Relaxed structures: P6/mmm YbSi2(11-20) on Im-3m W(110)

2 cells of YbSi2(11-20) on 8 of W(110), with [1-100] along [3-31]; the film is strained by +1.0% and −3.6% in the plane and +1.2% along its normal. The learned potential PET-MAD placed the film on the substrate, for up to three pairs of terminations. DFT then relaxed up to 6 Å on each side of the interface, with the rest of the substrate held and the rest of the film rigid, and the same atoms of each slab alone.

The interface (24 Si, 48 W and 12 Yb atoms), relaxed in r2SCAN+rVV10:
84
Lattice="-4.5594 5.1584 0 -6.3832 -5.1584 0 0 0 38.4" pbc="T T F"
W -5.47 -3.866 7.423
W -9.118 -1.287 7.423
W -6.382 -1.287 7.423
W -3.647 -1.287 7.423
W -7.294 1.292 7.423
W -4.559 1.292 7.423
W -1.823 1.292 7.423
W -5.47 3.871 7.423
W -6.382 -5.157 9.574
W -7.294 -2.578 9.574
W -4.558 -2.578 9.574
W -8.206 0.001 9.574
W -5.47 0.001 9.574
W -2.734 0.001 9.574
W -6.382 2.58 9.574
W -3.646 2.58 9.574
W -5.471 -3.869 11.802
W -9.119 -1.29 11.802
W -6.383 -1.29 11.802
W -3.647 -1.29 11.802
W -7.295 1.29 11.802
W -4.559 1.29 11.802
W -1.824 1.29 11.802
W -5.471 3.869 11.802
W -7.293 -2.575 14.04
W -4.561 -2.577 14.044
W -8.203 0.001 14.036
W -5.471 0 14.05
W -2.739 -0.001 14.036
W 0 0 14.037
W -6.381 2.577 14.044
W -3.65 2.575 14.04
W -5.465 -3.874 16.251
W -9.117 -1.284 16.256
W -6.388 -1.269 16.285
W -3.656 -1.293 16.288
W -7.286 1.293 16.288
W -4.555 1.27 16.286
W -1.825 1.285 16.256
W -5.478 3.874 16.251
W -7.294 -2.615 18.439
W -3.648 2.616 18.438
W -4.593 -2.616 18.466
W -8.206 0 18.548
W -2.736 0.001 18.548
W 0.001 0 18.456
W -6.349 2.616 18.467
W -5.471 0 18.592
Si -9.696 -1.019 20.413
Si -1.244 1.018 20.413
Si -3.811 -1.408 20.46
Si -7.128 1.406 20.461
Yb -6.856 -1.379 21.064
Yb -4.082 1.378 21.064
Yb -1.603 -1.29 22.605
Yb -9.334 1.289 22.607
Si -9.421 -1.667 22.667
Si -4.655 -0.864 22.71
Si -6.282 0.863 22.709
Si -1.515 1.666 22.667
Si -3.94 -1.719 24.712
Yb -7.049 -1.305 24.701
Si -10.148 -0.835 24.694
Si -0.79 0.834 24.695
Yb -3.887 1.305 24.701
Si -6.997 1.718 24.712
Yb -4.786 -3.868 26.672
Si -7.875 -3.432 26.693
Yb -1.595 -1.289 26.672
Si -4.683 -0.853 26.693
Si -6.253 0.853 26.692
Si -3.061 3.432 26.692
Si -3.984 -1.719 28.746
Yb -7.066 -1.285 28.744
Si -10.148 -0.849 28.743
Si -0.792 0.86 28.746
Yb -3.875 1.294 28.744
Si -6.956 1.73 28.743
Yb -4.788 -3.864 30.829
Si -7.878 -3.435 30.798
Yb -1.596 -1.284 30.829
Si -4.686 -0.856 30.798
Si -6.256 0.871 30.792
Si -3.065 3.45 30.792

The strained slab of P6/mmm YbSi2(11-20) alone (24 Si and 12 Yb atoms), relaxed in r2SCAN+rVV10:
36
Lattice="-4.5594 5.1584 0 -6.3832 -5.1584 0 0 0 24" pbc="T T F"
Si -3.994 -1.706 6.942
Si -10.129 -0.876 6.942
Si -0.803 0.873 6.942
Si -6.938 1.703 6.942
Yb -7.061 -1.291 7.089
Yb -3.87 1.288 7.089
Si -7.87 -3.449 9.001
Si -4.678 -0.87 9.001
Si -6.253 0.866 9.001
Yb -9.341 1.287 9.002
Si -3.061 3.445 9.001
Yb -6.15 3.867 9.002
Si -3.961 -1.732 11.025
Si -10.161 -0.854 11.024
Si -0.769 0.848 11.025
Si -6.97 1.725 11.024
Yb -7.061 -1.293 11.06
Yb -3.869 1.287 11.06
Si -7.87 -3.436 13.013
Si -4.679 -0.857 13.013
Si -6.248 0.849 13.012
Yb -9.342 1.286 12.992
Si -3.057 3.429 13.012
Yb -6.15 3.865 12.992
Si -3.98 -1.722 15.066
Yb -7.062 -1.289 15.064
Si -10.143 -0.853 15.063
Si -0.788 0.857 15.066
Yb -3.871 1.29 15.064
Si -6.952 1.726 15.063
Si -7.874 -3.439 17.118
Si -4.682 -0.86 17.118
Si -6.252 0.867 17.113
Yb -9.343 1.291 17.149
Si -3.061 3.446 17.113
Yb -6.151 3.87 17.149
